Relaxed structures from a DFT study of an ordered monolayer of the silanetriol C12H28O3Si (O-H* + R-Si(OH)3 → O-Si(OH)2R* + H2O, R = dodecyl) on 4H-SiC(0001), with one OH on each top Si atom

They can include metastable forms, forms that only their symmetry keeps from distorting, and reference structures, such as a clean host or a free molecule. Many lattices were held, and may come from another functional. Learned potentials proposed many of the starting structures, and made any amorphous part.

A slab (44 C, 62 H, 9 O and 22 Si atoms), relaxed in rev-vdW-DF2 with the first 15 atoms held:
137
Lattice="-5.3259 -6.1498 0 2.663 -4.6124 0 0 0 48" pbc="T T F"
H -2.663 -7.687 1
H 0 -6.149 1
H -2.663 -4.612 1
H 0 -3.075 1
H 0 0 1
C -2.663 -7.687 2.098
C 0 -6.15 2.098
C -2.663 -4.612 2.098
C 0 -3.075 2.098
C 0 0 2.098
Si -1.775 -9.225 2.729
Si -1.775 -6.15 2.729
Si 0.888 -4.612 2.729
Si -1.775 -3.075 2.729
Si 0.888 -1.538 2.729
C -1.775 -9.221 4.625
C -1.776 -6.149 4.623
C 0.889 -4.614 4.625
C -1.778 -3.076 4.626
C 0.89 -1.54 4.624
Si -2.662 -7.682 5.264
Si -5.319 -6.15 5.253
Si -0.003 -6.15 5.26
Si -2.665 -4.615 5.262
Si -0.003 -3.078 5.256
C -5.316 -6.148 7.137
C -0.006 -3.076 7.144
C -2.66 -7.679 7.162
C -0.006 -6.15 7.152
C -2.665 -4.62 7.154
Si -0.876 -7.701 7.8
Si -3.554 -6.145 7.821
Si -0.898 -4.612 7.798
Si 1.777 -3.08 7.764
Si -0.888 -1.524 7.768
C 1.777 -3.082 9.636
C -0.891 -1.518 9.65
C -0.867 -7.715 9.703
C -0.898 -4.613 9.706
C -3.56 -6.15 9.766
Si 0.003 -3.049 10.248
Si -2.653 -7.713 10.257
Si 0.005 -6.156 10.272
Si 2.62 -4.606 10.333
Si -2.641 -4.635 10.433
O -2.577 -7.871 11.919
O -0.053 -6.154 11.922
O 0.013 -2.772 11.853
O 2.415 -4.417 11.994
O -2.577 -4.79 12.101
H -2.74 -8.824 12.153
H 0.786 -6.282 12.425
H -0.154 -3.474 12.556
H -3.46 -7.273 13.004
H -0.88 -7.269 13.173
Si -0.112 -0.196 13.621
Si -2.328 -4.433 13.727
O -3.981 -6.982 13.81
O -0.708 -3.976 13.877
O -0.649 -7.757 14.001
O 1.465 -5.995 14.068
H -0.72 -3.04 14.226
H 0.593 -5.669 14.38
H 1.289 -2.92 14.477
H -2.348 -8.786 14.695
C -3.114 -9.567 14.791
H -1.933 -6.443 15.103
C -2.414 -5.473 15.288
H -3.448 -5.702 15.545
H -0.682 -4.611 16.337
C 2.074 -3.783 16.284
H 1.368 -4.62 16.439
C -1.749 -4.826 16.521
H -2.145 -2.674 16.53
H -2.289 -10.288 16.695
H -3.162 -7.82 16.702
H 0.546 -2.351 16.844
H -0.861 -8.28 17.006
C -3.714 -8.704 17.075
C -2.425 -3.578 17.104
H -1.759 -5.605 17.306
C -3.518 -8.792 18.587
C -2.058 -3.401 18.581
H 0.398 -5.862 18.749
H -0.956 -3.386 18.685
H -2.445 -8.961 18.807
H -3.499 -6.645 18.824
H 1.274 -3.522 18.997
H -1.08 -6.762 19.11
H -2.395 -4.301 19.134
H 0.251 -1.233 19.116
C -3.99 -7.521 19.295
C 0.018 -6.773 19.251
C 0.328 -6.703 20.747
C -3.716 -7.496 20.797
H 0.189 -4.551 20.942
H -1.239 -2.134 20.9
H -2.628 -7.609 20.976
H -3.747 -5.34 20.983
H -0.079 -7.606 21.245
H -2.641 -10.724 21.291
H -1.324 -5.402 21.264
H 1.135 -2.226 21.276
C -0.23 -5.454 21.429
C -4.216 -6.219 21.471
C 0.059 -5.399 22.929
C -3.942 -6.168 22.973
H -1.348 -8.625 23.148
H 1.151 -5.465 23.098
H -0.047 -3.247 23.113
H -2.853 -6.258 23.154
H -0.374 -6.295 23.418
H -1.576 -4.07 23.424
H -2.893 -9.42 23.45
H -4.4 -7.053 23.459
C -1.805 -9.508 23.638
C -0.485 -4.14 23.602
C -1.543 -9.441 25.142
C -0.213 -4.073 25.105
H -1.615 -7.285 25.282
H -3.119 -4.916 25.334
H 0.877 -4.148 25.288
H -0.303 -1.918 25.251
H -3.159 -8.077 25.591
H -4.67 -5.705 25.639
H -0.663 -4.955 25.604
H -1.838 -2.724 25.565
C -2.073 -8.158 25.785
C -0.751 -2.796 25.754
C -1.808 -8.082 27.287
C -0.48 -2.722 27.255
H -0.727 -8.107 27.5
H 0.602 -2.736 27.464
H -2.216 -7.157 27.726
H -0.896 -1.802 27.698
H -2.268 -8.936 27.813
H -0.93 -3.581 27.781

A slab (44 C, 62 H, 9 O and 22 Si atoms), relaxed in rev-vdW-DF2 with the first 15 atoms held:
137
Lattice="-5.3259 -6.1498 0 2.663 -4.6124 0 0 0 48" pbc="T T F"
H -2.663 -7.687 1
H 0 -6.149 1
H -2.663 -4.612 1
H 0 -3.075 1
H 0 0 1
C -2.663 -7.687 2.098
C 0 -6.15 2.098
C -2.663 -4.612 2.098
C 0 -3.075 2.098
C 0 0 2.098
Si -1.775 -9.225 2.729
Si -1.775 -6.15 2.729
Si 0.888 -4.612 2.729
Si -1.775 -3.075 2.729
Si 0.888 -1.538 2.729
C -1.776 -9.223 4.625
C -1.775 -6.151 4.624
C 0.888 -4.612 4.625
C -1.775 -3.076 4.626
C 0.888 -1.538 4.622
Si -2.666 -7.685 5.263
Si -5.323 -6.151 5.255
Si 0.001 -6.15 5.261
Si -2.664 -4.615 5.257
Si 0.001 -3.074 5.26
C -5.32 -6.151 7.14
C -2.665 -4.617 7.146
C -2.669 -7.683 7.158
C 0.001 -6.15 7.153
C 0.004 -3.072 7.153
Si -3.539 -9.238 7.787
Si -0.889 -7.696 7.781
Si -3.56 -6.143 7.81
Si -0.892 -4.608 7.784
Si -0.881 -1.526 7.791
C -3.53 -9.246 9.678
C -0.892 -7.704 9.672
C -3.563 -6.138 9.731
C -0.891 -4.603 9.681
C -0.883 -1.523 9.692
Si -2.665 -7.689 10.269
Si -0.012 -6.161 10.257
Si -2.651 -4.606 10.337
Si 0.021 -3.065 10.256
Si -0.009 -0.01 10.415
O -2.74 -7.723 11.931
O -0.127 -6.364 11.866
O 0.286 -3.01 11.883
O -2.567 -4.625 11.996
O -0.022 -0.086 12.104
H -3.539 -8.223 12.252
H 0.079 -5.667 12.554
H -0.446 -2.901 12.554
H -1.715 -7.498 13.062
Si -2.581 -4.099 13.536
Si 2.191 -4.599 13.709
O 0.567 -5.006 13.846
O -1.208 -7.775 13.901
O -1.293 -3.074 13.859
H 0.008 -4.233 14.113
H -1.629 -2.203 14.179
O -3.154 -9.253 14.314
H -2.346 -8.651 14.319
H -2.802 -6.317 14.581
H 0.547 -2.074 14.691
H -1.283 -5.59 14.911
C -2.355 -5.36 14.852
C 0.258 -1.085 15.041
H -4.131 -6.796 15.384
H 1.004 -6.112 16.096
C -2.83 -4.911 16.245
H -3.934 -4.866 16.286
C -0.611 -1.221 16.317
H -2.478 -3.887 16.475
H 1.991 -4.856 16.836
H -0.063 -3.266 16.753
H -2.457 -6.923 16.929
C -2.305 -5.889 17.298
C -0.001 -2.277 17.251
H -1.205 -5.77 17.378
H 1.081 -2.076 17.363
H -4.033 -5.901 18.601
H -1.719 -2.571 18.553
C -0.632 -2.37 18.643
C -2.934 -5.77 18.682
H -0.102 -4.437 18.994
H -2.774 -4.755 19.094
H -2.481 -7.821 19.164
H -0.545 -1.391 19.155
C 0.025 -3.459 19.497
H 1.119 -3.279 19.526
C -2.357 -6.822 19.627
H -1.263 -6.669 19.708
H -1.59 -3.752 20.918
C -0.498 -3.562 20.932
H -4.055 -7.015 20.958
C -2.962 -6.847 21.027
H 0.076 -5.63 21.208
H -2.447 -8.914 21.382
H -0.366 -2.589 21.446
H -2.833 -5.86 21.512
C 0.201 -4.664 21.734
H 1.292 -4.468 21.743
C -2.326 -7.936 21.889
H -1.233 -7.761 21.939
H -1.383 -5.011 23.173
C -0.293 -4.809 23.175
H -3.971 -8.224 23.269
C -2.88 -8.033 23.308
H 0.305 -6.878 23.399
H -2.311 -10.098 23.594
H -0.164 -3.848 23.71
H -2.759 -7.059 23.821
C 0.426 -5.921 23.944
H 1.515 -5.715 23.949
C -2.193 -9.13 24.12
H -1.103 -8.933 24.142
H -1.148 -6.312 25.38
C -0.06 -6.099 25.384
H 1.531 -3.329 25.534
C -2.708 -9.267 25.551
H -2.116 -3.552 25.573
H -4.766 -6.711 25.805
H 0.06 -5.147 25.936
H -2.598 -8.298 26.078
C -1.995 -2.605 26.132
H -0.909 -2.394 26.136
C -4.654 -5.75 26.341
H -3.568 -5.536 26.355
H -0.903 -7.63 27.588
C 0.175 -7.403 27.566
C -2.506 -10.506 27.772
H 1.739 -4.572 27.782
H -1.962 -3.617 28.073
H 0.333 -6.49 28.163
H -2.349 -9.577 28.345
H -4.659 -6.71 28.309

A slab (44 C, 62 H, 9 O and 22 Si atoms), relaxed in rev-vdW-DF2 with the first 15 atoms held:
137
Lattice="-5.3259 -6.1498 0 2.663 -4.6124 0 0 0 48" pbc="T T F"
H -2.663 -7.687 1
H 0 -6.149 1
H -2.663 -4.612 1
H 0 -3.075 1
H 0 0 1
C -2.663 -7.687 2.098
C 0 -6.15 2.098
C -2.663 -4.612 2.098
C 0 -3.075 2.098
C 0 0 2.098
Si -1.775 -9.225 2.729
Si -1.775 -6.15 2.729
Si 0.888 -4.612 2.729
Si -1.775 -3.075 2.729
Si 0.888 -1.538 2.729
C -1.775 -9.223 4.628
C -1.776 -6.148 4.623
C 0.89 -4.615 4.623
C -1.778 -3.074 4.624
C 0.889 -1.54 4.625
Si -2.662 -7.683 5.263
Si -5.323 -6.152 5.259
Si -0.004 -6.148 5.261
Si -2.661 -4.612 5.261
Si -0.002 -3.08 5.251
C -0.004 -3.084 7.134
C -2.66 -7.679 7.159
C -5.323 -6.153 7.15
C -0.006 -6.146 7.155
C -2.658 -4.61 7.153
Si -0.877 -7.693 7.799
Si -3.547 -6.133 7.804
Si -0.892 -4.607 7.815
Si 1.766 -3.072 7.768
Si -0.889 -1.555 7.771
C 1.767 -3.073 9.648
C -0.875 -7.697 9.698
C -3.55 -6.124 9.726
C -0.891 -4.605 9.737
C -0.892 -1.572 9.652
Si 2.635 -4.63 10.211
Si -2.659 -7.691 10.257
Si 0.001 -6.157 10.291
Si -2.652 -4.594 10.428
Si 0.026 -3.075 10.355
O -2.477 -7.708 11.873
O 0.181 -6.091 11.943
O 2.459 -4.785 11.856
O 0.182 -3.077 12.006
H 1.603 -5.251 12.099
O -2.556 -4.538 12.101
H -3.215 -7.664 12.542
H -0.46 -6.518 12.583
H -2.339 -10.002 12.888
Si 0.338 -2.887 13.641
Si -3.12 -4.344 13.665
O -1.861 -9.816 13.754
O -4.011 -7.727 13.934
H -4.312 -6.754 13.943
O -0.942 -7.379 13.965
H -1.919 -7.364 14.063
H 0.961 -6.519 14.171
H 1.798 -4.824 14.293
O -1.149 -2.696 14.291
C 0.976 -4.262 14.73
H 0.144 -4.961 14.882
H -1.314 -5.471 15.004
C -2.333 -5.127 15.17
H -2.912 -6.057 15.313
H -3.149 -9.1 15.989
C 1.422 -3.746 16.117
C -2.384 -4.389 16.516
H -1.743 -3.493 16.489
H 0.261 -0.641 16.516
H 0.561 -3.28 16.633
H -3.409 -4.039 16.745
H 1.3 -5.71 17.039
C 2.008 -4.857 16.997
H -0.943 -5.809 17.234
H -2.604 -6.22 17.639
C -1.897 -5.368 17.586
H -2.29 -9.699 18.392
C 2.335 -4.407 18.425
H -4.129 -7.439 18.792
H 1.414 -4.03 18.911
C -1.667 -4.826 18.993
H -0.981 -3.957 18.952
H -0.427 -1.774 19.289
C 0.274 -0.915 19.278
H -0.129 -6.278 19.38
H -2.613 -4.456 19.432
H -1.742 -6.798 19.865
C -1.06 -5.924 19.865
C -4.736 -6.666 20.722
H -4.048 -5.798 20.726
H -3.193 -8.155 21.023
H 2.326 -4.784 21.222
C -0.745 -5.543 21.307
H -0.063 -4.67 21.322
C -4.117 -7.811 21.527
H 0.519 -2.528 21.508
H -1.842 -2.399 21.533
H -1.669 -5.219 21.825
H -0.778 -7.586 22.011
C -0.104 -6.707 22.061
C -3.798 -7.464 22.983
H -3.123 -6.585 23.015
H -2.23 -8.938 23.219
H -4.726 -7.153 23.501
C 0.223 -6.41 23.522
H 0.902 -5.536 23.576
C -3.156 -8.628 23.741
H 1.494 -3.355 23.694
H -0.865 -3.267 23.709
H -0.7 -6.11 24.054
H -2.466 -3.864 24.154
C -1.797 -2.985 24.237
C -2.833 -8.327 25.206
H -2.158 -7.451 25.264
H -3.927 -5.19 25.398
H -3.76 -8.032 25.736
C -1.485 -2.725 25.709
H -0.807 -1.853 25.793
H -2.864 -10.386 25.857
C -2.19 -9.512 25.929
H 0.082 -4.2 25.881
H 0.249 -7.047 26.238
H -1.52 -4.799 26.321
C -0.848 -3.924 26.412
C -1.875 -9.23 27.397
H -1.191 -8.372 27.498
H -4.061 -5.485 27.883
C -0.543 -3.662 27.886
H -2.792 -8.992 27.96
H 0.122 -2.79 28.001
H -0.049 -4.526 28.359
H -1.466 -3.45 28.45

A slab (24 C, 32 H, 5 O and 13 Si atoms), relaxed in rev-vdW-DF2 with the first 9 atoms held:
74
Lattice="-2.663 -4.6124 0 2.663 -4.6124 0 0 0 48" pbc="T T F"
H 0 -6.149 1
H 0 -3.075 1
H 0 0 1
C 0 -6.15 2.098
C 0 -3.075 2.098
C 0 0 2.098
Si 0.888 -4.612 2.729
Si -1.775 -3.075 2.729
Si 0.888 -1.538 2.729
C -1.774 -6.15 4.624
C 0.888 -4.612 4.625
C -1.776 -3.075 4.626
Si 0.001 -6.149 5.261
Si 0 -3.074 5.257
Si 0.001 -0.002 5.26
C 0.001 -3.073 7.147
C 0.001 -6.148 7.155
C 0.001 -0.003 7.152
Si -0.885 -4.604 7.793
Si 1.774 -3.078 7.786
Si -0.886 -1.542 7.796
C -0.882 -4.598 9.694
C 1.777 -3.079 9.677
C -0.883 -1.545 9.707
Si -0.001 -6.15 10.283
Si -2.659 -4.61 10.294
Si 0.022 -3.072 10.347
O -0.031 -6.112 11.945
O -2.525 -4.655 11.957
O 0.148 -3.027 11.985
H -0.911 -5.781 12.249
H 1.999 -4.787 12.538
H 0.646 -8.086 13.264
Si 0.125 -3.187 13.642
H 0.572 -5.462 13.887
O 0.976 -4.576 13.997
O -1.469 -3.2 14.036
H -1.791 -5.512 14.225
C 0.93 -1.892 14.697
H -0.669 -6.766 14.827
H -0.835 -1.68 15.963
C 0.258 -1.774 16.086
H -1.934 -4.29 16.168
H 0.428 -2.697 16.674
C -1.9 -5.158 16.851
H -0.834 -5.295 17.125
H 1.531 -4.773 17.805
H 0.31 -7.317 17.958
C -0.062 -0.215 18.094
C 0.344 -8.111 18.731
H 0.01 -1.031 18.839
H -1.262 -3.552 19.06
H 1.071 -3.037 19.573
H -0.157 -5.576 19.737
C -0.537 -7.7 19.91
C -0.139 -6.357 20.522
H 2.156 -3.873 20.689
H 0.912 -6.41 20.869
H 0.581 -1.244 21.331
H -0.606 -3.814 21.525
C -1.034 -5.928 21.685
C -0.618 -4.596 22.308
H -1.033 -6.716 22.462
H 0.427 -4.674 22.67
H 0.106 -8.657 23.102
H -1.05 -2.038 23.29
C -1.513 -4.141 23.462
C -1.064 -2.815 24.076
H -1.534 -4.922 24.247
H -0.017 -2.915 24.421
H -0.332 -6.866 24.919
C 0.719 -6.969 25.237
H 1.045 -5.995 25.635
H 0.743 -7.698 26.065

A slab (24 C, 32 H, 5 O and 13 Si atoms), relaxed in rev-vdW-DF2 with the first 9 atoms held:
74
Lattice="-2.663 -4.6124 0 2.663 -4.6124 0 0 0 48" pbc="T T F"
H 0 -6.149 1
H 0 -3.075 1
H 0 0 1
C 0 -6.15 2.098
C 0 -3.075 2.098
C 0 0 2.098
Si 0.888 -4.612 2.729
Si -1.775 -3.075 2.729
Si 0.888 -1.538 2.729
C 0.888 -4.613 4.625
C -1.775 -3.075 4.624
C 0.887 -1.538 4.626
Si 0 -9.223 5.26
Si -0.001 -6.151 5.257
Si 0 -3.076 5.261
C 0 -6.152 7.146
C 0 -9.222 7.152
C 0 -3.077 7.155
Si -0.886 -7.683 7.796
Si 1.773 -6.148 7.785
Si -0.886 -4.621 7.792
C -0.884 -7.68 9.706
C -0.883 -4.627 9.692
C -0.886 -1.534 9.677
Si 0.021 -6.153 10.347
Si -2.659 -4.615 10.292
Si -0.002 -3.076 10.283
O -0.037 -3.117 11.946
O 0.147 -6.197 11.985
O -2.523 -4.568 11.955
H -0.916 -3.459 12.242
H 2.001 -4.437 12.537
H 0.645 -1.142 13.265
Si 0.126 -6.04 13.642
H 0.574 -3.765 13.881
O -1.469 -6.027 14.036
O 0.977 -4.65 13.997
H -1.803 -3.716 14.231
C 0.929 -7.335 14.698
H -0.668 -2.467 14.818
H -0.828 -7.491 15.99
C 0.27 -7.442 16.095
H -2.024 -4.945 16.15
H 0.486 -6.533 16.689
C -1.924 -4.085 16.836
H -0.842 -4.005 17.069
H 1.53 -4.392 17.862
H 0.223 -1.911 17.946
C -0.052 -9 18.108
C 0.326 -1.124 18.72
H 0.086 -8.194 18.854
H -1.264 -5.73 18.998
H 1.079 -6.133 19.654
H -0.22 -3.645 19.739
C -0.512 -1.51 19.938
C -0.131 -2.869 20.524
H -0.416 -0.73 20.718
H 0.94 -2.856 20.811
H 0.619 -7.904 21.442
H -0.676 -5.403 21.533
C -0.975 -3.271 21.733
C -0.585 -4.628 22.318
H -0.893 -2.492 22.515
H 0.487 -4.612 22.599
H -1.162 -7.17 23.283
H 0.173 -0.427 23.264
C -1.415 -5.04 23.534
C -1.032 -6.416 24.08
H 0.047 -6.421 24.325
H -1.303 -4.283 24.334
H -0.259 -2.185 25.099
C 0.823 -2.211 25.311
H 1.075 -3.23 25.645
H -1.653 -6.136 26.153

A slab (24 C, 32 H, 5 O and 13 Si atoms), relaxed in rev-vdW-DF2 with the first 9 atoms held:
74
Lattice="-2.663 -4.6124 0 2.663 -4.6124 0 0 0 48" pbc="T T F"
H 0 -6.149 1
H 0 -3.075 1
H 0 0 1
C 0 -6.15 2.098
C 0 -3.075 2.098
C 0 0 2.098
Si 0.888 -4.612 2.729
Si -1.775 -3.075 2.729
Si 0.888 -1.538 2.729
C 0.888 -4.611 4.624
C -1.776 -3.075 4.625
C 0.888 -1.538 4.625
Si 0.001 -6.148 5.257
Si -0.001 -3.075 5.26
Si 0 -0.001 5.262
C 0.003 -6.147 7.145
C -0.002 -3.075 7.151
C 0 -0.002 7.156
Si -0.887 -7.68 7.782
Si 1.772 -6.153 7.799
Si -0.884 -4.615 7.793
C -0.886 -7.674 9.666
C -0.882 -4.619 9.7
C -0.891 -1.543 9.71
Si 0.002 -9.212 10.27
Si -0.003 -6.155 10.344
Si 0.012 -3.082 10.309
O -0.012 -9.085 11.936
O -0.038 -6.18 11.99
O 0.228 -3.091 11.952
H 1.9 -3.871 12.19
H -0.36 -3.526 12.632
H -0.435 -1.082 13.129
Si 0.093 -6.004 13.63
O 1.705 -5.912 13.945
O -0.596 -4.53 14.021
H -1.53 -4.571 14.302
H 2.006 -3.667 14.267
C -0.659 -7.286 14.74
H 0.933 -2.451 14.886
H -1.505 -2.853 15.943
C 0.066 -7.395 16.102
H 2.255 -4.887 16.207
H -0.094 -6.476 16.698
C 2.265 -4.015 16.888
H 1.213 -3.879 17.208
H -1.127 -4.416 17.76
H 0.076 -1.857 17.983
C -2.183 -4.351 18.093
H 0.447 -8.145 18.837
C 0.086 -1.061 18.753
H 1.708 -5.604 19.126
H -0.615 -6.165 19.515
H 0.581 -3.597 19.76
C -1.653 -6.092 19.896
C 0.611 -2.809 20.537
H -1.634 -5.3 20.669
H -0.425 -2.73 20.923
H -0.092 -7.96 21.279
H 1.054 -5.352 21.544
C 1.539 -3.248 21.67
C 1.112 -4.564 22.319
H -1.08 -7.066 22.439
H 0.083 -4.456 22.716
H -2.264 -5.161 23.052
H -1.158 -2.51 23.309
C 2.034 -5.032 23.446
C 1.571 -6.341 24.087
H 2.103 -4.246 24.222
H 0.541 -6.207 24.471
H 0.851 -2.347 24.86
C -0.182 -2.204 25.218
H -0.525 -3.163 25.64
H -0.149 -1.467 26.038

A slab (12 C, 6 H, 3 O and 12 Si atoms), relaxed in rev-vdW-DF2 with the first 9 atoms held:
33
Lattice="-2.663 -4.6124 0 2.663 -4.6124 0 0 0 48" pbc="T T F"
H 0 -6.149 1
H 0 -3.075 1
H 0 0 1
C 0 -6.15 2.098
C 0 -3.075 2.098
C 0 0 2.098
Si 0.888 -4.612 2.729
Si -1.775 -3.075 2.729
Si 0.888 -1.538 2.729
C 0.888 -4.612 4.624
C -1.775 -3.075 4.624
C 0.888 -1.537 4.624
Si 0 -6.15 5.259
Si 0 -3.075 5.259
Si 0 0 5.259
C -0.001 -6.15 7.15
C 0 -3.075 7.15
C 0 0 7.15
Si -0.888 -4.612 7.791
Si 1.775 -3.075 7.791
Si -0.888 -1.537 7.79
C -0.88 -7.687 9.693
C -0.88 -4.612 9.691
C -0.88 -1.537 9.689
Si 0.016 -6.149 10.305
Si -2.648 -4.614 10.305
Si 0.014 -3.074 10.306
O 0.144 -6.149 11.969
O -2.522 -4.623 11.97
O 0.13 -3.073 11.971
H -0.723 -6.146 12.427
H 1.937 -4.662 12.427
H -0.741 -3.08 12.421

A slab (52 C, 66 H, 11 O and 30 Si atoms), relaxed in rev-vdW-DF2 with the first 21 atoms held:
159
Lattice="-7.9889 -7.6873 0 2.663 -4.6124 0 0 0 48" pbc="T T F"
H -5.326 -9.224 1
H -2.663 -7.687 1
H -5.326 -6.15 1
H 0 -6.149 1
H -2.663 -4.612 1
H 0 -3.075 1
H 0 0 1
C -5.326 -9.225 2.098
C -2.663 -7.687 2.098
C -5.326 -6.15 2.098
C 0 -6.15 2.098
C -2.663 -4.612 2.098
C 0 -3.075 2.098
C 0 0 2.098
Si -4.438 -10.762 2.729
Si -4.438 -7.687 2.729
Si -1.775 -6.15 2.729
Si -4.438 -4.612 2.729
Si 0.888 -4.612 2.729
Si -1.775 -3.075 2.729
Si 0.888 -1.538 2.729
C -4.437 -10.76 4.626
C -7.1 -9.224 4.625
C -4.438 -7.686 4.627
C -1.778 -6.15 4.624
C -4.44 -4.612 4.627
C 0.889 -4.615 4.623
C -1.774 -3.076 4.623
Si -5.326 -9.223 5.262
Si -7.986 -7.685 5.258
Si -2.663 -7.687 5.264
Si -5.326 -6.15 5.264
Si -0.003 -6.153 5.254
Si -2.665 -4.611 5.258
Si 0.003 -3.077 5.255
C -5.323 -12.295 7.148
C -0.005 -6.156 7.142
C -2.665 -4.61 7.149
C 0.004 -3.079 7.143
C -5.326 -9.221 7.155
C -2.663 -7.687 7.16
C -5.325 -6.151 7.159
Si -6.21 -10.757 7.793
Si -3.552 -9.227 7.799
Si -6.213 -7.688 7.805
Si -0.888 -7.691 7.802
Si -3.548 -6.143 7.798
Si -0.89 -4.617 7.779
Si -0.889 -1.538 7.763
C -0.888 -1.543 9.64
C -6.204 -10.756 9.701
C -3.549 -9.228 9.695
C -6.213 -7.689 9.721
C -0.885 -7.692 9.722
C -3.54 -6.137 9.696
C -0.885 -4.619 9.672
Si -2.666 -7.687 10.306
Si -5.311 -6.146 10.314
Si 0.016 -6.145 10.283
Si -2.642 -4.609 10.348
Si 0.003 -3.074 10.26
Si -0.008 -0.015 10.291
Si -5.313 -9.223 10.356
O 0.275 -6.128 11.936
O -0.057 -3.064 11.928
O -5.223 -9.186 11.99
O -2.729 -7.654 11.975
O -5.124 -6.201 11.964
O 2.564 -4.704 11.954
O -2.54 -4.541 11.986
H -3.625 -7.32 12.245
H 1.7 -5.114 12.231
H -0.954 -2.755 12.21
H -5.903 -6.293 12.614
H -0.45 -6.101 12.64
H 0.708 -2.457 13.317
H -4.738 -11.69 13.422
H -4.595 -5.136 13.438
H -1.946 -6.967 13.515
Si -5.214 -9.505 13.623
Si -2.448 -4.747 13.636
O -4.284 -10.893 13.801
O -1.542 -6.136 13.867
H -1.569 -2.493 14.003
O -6.762 -9.768 14.073
O -3.997 -4.852 14.165
H -4.758 -7.23 14.539
H -0.485 -3.725 14.642
C -1.547 -3.433 14.578
H -3.349 -8.318 14.671
C -4.448 -8.262 14.757
H 1.311 -5.674 15.688
H -0.475 -7.47 15.955
C -2.055 -3.071 15.988
C -4.842 -8.634 16.208
H -4.703 -9.722 16.355
H -5.92 -8.437 16.356
C -1.3 -1.833 16.484
H -4.28 -5.826 16.634
H -0.224 -2.074 16.582
H -1.915 -3.919 16.684
H -2.95 -7.965 16.995
H 1.513 -3.848 17.208
C -4.019 -7.904 17.272
C -4.39 -6.443 17.545
H -0.237 -5.619 17.683
H -5.461 -6.388 17.83
C 0.849 -5.821 17.778
C 1.579 -4.513 18.093
H -4.114 -8.457 18.224
H -0.004 -0.108 18.232
H -2.47 -5.856 18.354
H -3.853 -3.752 18.412
H -6.292 -9.508 18.644
H -1.704 -1.917 18.622
C -3.529 -5.884 18.683
C -3.932 -4.51 19.213
H -0.036 -3.568 19.174
C 1.045 -3.765 19.313
H -2.337 -9.143 19.504
H -3.554 -6.603 19.527
C -6.219 -10.129 19.557
H -5.138 -10.326 19.704
H -6.054 -7.406 20.059
H -2.031 -3.991 20.105
H 1.125 -4.407 20.213
H -0.864 -6.569 20.285
C -3.091 -4.076 20.414
H 0.159 -1.432 20.587
C -6.755 -9.334 20.746
C -6.005 -8.022 20.978
C -0.873 -7.371 21.048
H -4.93 -8.24 21.138
H -3.113 -4.874 21.181
H -1.926 -7.458 21.382
H -3.105 -9.922 21.482
H 1.287 -2.268 21.662
H -1.6 -2.308 21.891
H -4.939 -11.575 21.985
H -0.359 -4.833 22.056
C -6.536 -7.21 22.159
C 0.008 -6.958 22.228
C -5.751 -5.921 22.403
H -4.688 -6.173 22.579
C -0.363 -5.61 22.845
H -2.692 -3.132 23.007
H -6.514 -7.831 23.076
H -1.403 -5.646 23.225
H -4.68 -9.434 23.414
C -3.624 -9.711 23.574
H 1.618 -5.184 23.588
H -3.05 -8.779 23.712
H 0.293 -3.031 23.771
C 0.581 -5.185 23.972
H -3.571 -10.281 24.516
C 0.25 -3.81 24.55
H 0.556 -5.946 24.774
H -0.768 -3.791 24.974
H 0.954 -3.524 25.348

A slab (28 C, 14 H, 7 O and 28 Si atoms), relaxed in rev-vdW-DF2 with the first 21 atoms held:
77
Lattice="-7.9889 -7.6873 0 2.663 -4.6124 0 0 0 48" pbc="T T F"
H -5.326 -9.224 1
H -2.663 -7.687 1
H -5.326 -6.15 1
H 0 -6.15 1
H -2.663 -4.612 1
H 0 -3.075 1
H 0 0 1
C -5.326 -9.225 2.098
C -2.663 -7.687 2.098
C -5.326 -6.15 2.098
C 0 -6.15 2.098
C -2.663 -4.612 2.098
C 0 -3.075 2.098
C 0 0 2.098
Si -4.438 -10.762 2.729
Si -4.438 -7.687 2.729
Si -1.775 -6.15 2.729
Si -4.438 -4.612 2.729
Si 0.888 -4.612 2.729
Si -1.775 -3.075 2.729
Si 0.888 -1.537 2.729
C -4.438 -10.762 4.624
C -4.439 -7.687 4.624
C -1.775 -6.15 4.624
C -4.438 -4.612 4.624
C 0.888 -4.612 4.624
C -1.775 -3.075 4.624
C 0.888 -1.538 4.624
Si -5.326 -9.225 5.259
Si -2.663 -7.688 5.259
Si -5.326 -6.15 5.259
Si 0 -6.15 5.259
Si -2.663 -4.613 5.259
Si 0 -3.075 5.259
Si 0 0 5.259
C -2.663 -7.687 7.15
C 0 -6.15 7.149
C -2.663 -4.612 7.15
C 0 -3.075 7.15
C 0 0 7.15
C -5.326 -9.224 7.15
C -5.326 -6.149 7.15
Si -3.551 -9.225 7.791
Si -6.214 -7.687 7.791
Si -0.888 -7.687 7.79
Si -3.551 -6.149 7.79
Si -0.888 -4.613 7.79
Si 1.775 -3.075 7.791
Si -0.888 -1.537 7.79
C -6.207 -10.761 9.691
C -3.544 -9.223 9.691
C -6.207 -7.685 9.691
C -0.88 -7.686 9.69
C -3.543 -6.148 9.691
C -0.881 -4.611 9.69
C -0.881 -1.536 9.69
Si -5.312 -9.223 10.306
Si -7.975 -7.686 10.305
Si -2.647 -7.686 10.305
Si -5.311 -6.148 10.305
Si 0.014 -6.149 10.305
Si -2.648 -4.611 10.305
Si 0.015 -3.075 10.305
O -5.193 -9.222 11.97
O -7.854 -7.687 11.97
O -2.523 -7.685 11.97
O -5.187 -6.146 11.97
O 0.135 -6.148 11.97
O -2.528 -4.61 11.97
O 0.136 -3.076 11.97
H -6.064 -9.224 12.422
H -3.391 -7.684 12.425
H -0.736 -6.153 12.422
H -6.055 -6.149 12.426
H -3.399 -4.614 12.421
H 1.928 -4.615 12.424
H -0.734 -3.082 12.423
